Relaxed crystal structures

BaRh2Ge4S6 (Pbca), relaxed in r2SCAN+rVV10:
{"group": "Pbca", "cell": {"a": 5.903, "b": 29.222, "c": 5.957}, "sites": [["Ba", "4a", 0, 0, 0], ["Rh", "8c", 0.0103, 0.2006, 0.4965], ["Ge", "8c", 0.0833, 0.6233, 0.9186], ["Ge", "8c", 0.1125, 0.6839, 0.3794], ["S", "8c", 0.0038, 0.5514, 0.0051], ["S", "8c", 0.0094, 0.1131, 0.9644], ["S", "8c", 0.1241, 0.2233, 0.8812]]}

Ge3Ir2S3 (R-3), relaxed in r2SCAN+rVV10:
{"group": "R-3", "cell": {"a": 11.732, "c": 14.44}, "sites": [["Ge", "18f", 0.0169, 0.1783, 0.3399], ["Ge", "18f", 0.0587, 0.5999, 0.6026], ["Ir", "6c", 0, 0, 0.2481], ["Ir", "18f", 0.0004, 0.4988, 0.753], ["S", "18f", 0.025, 0.1881, 0.8348], ["S", "18f", 0.0506, 0.5961, 0.0958]]}

PtGeS (Pca21), relaxed in r2SCAN+rVV10:
{"group": "Pca2_1", "cell": {"a": 5.876, "b": 5.915, "c": 5.849}, "sites": [["Pt", "4a", 0.0027, 0.2504, 0], ["Ge", "4a", 0.1135, 0.1315, 0.3862], ["S", "4a", 0.1138, 0.6367, 0.1112]]}
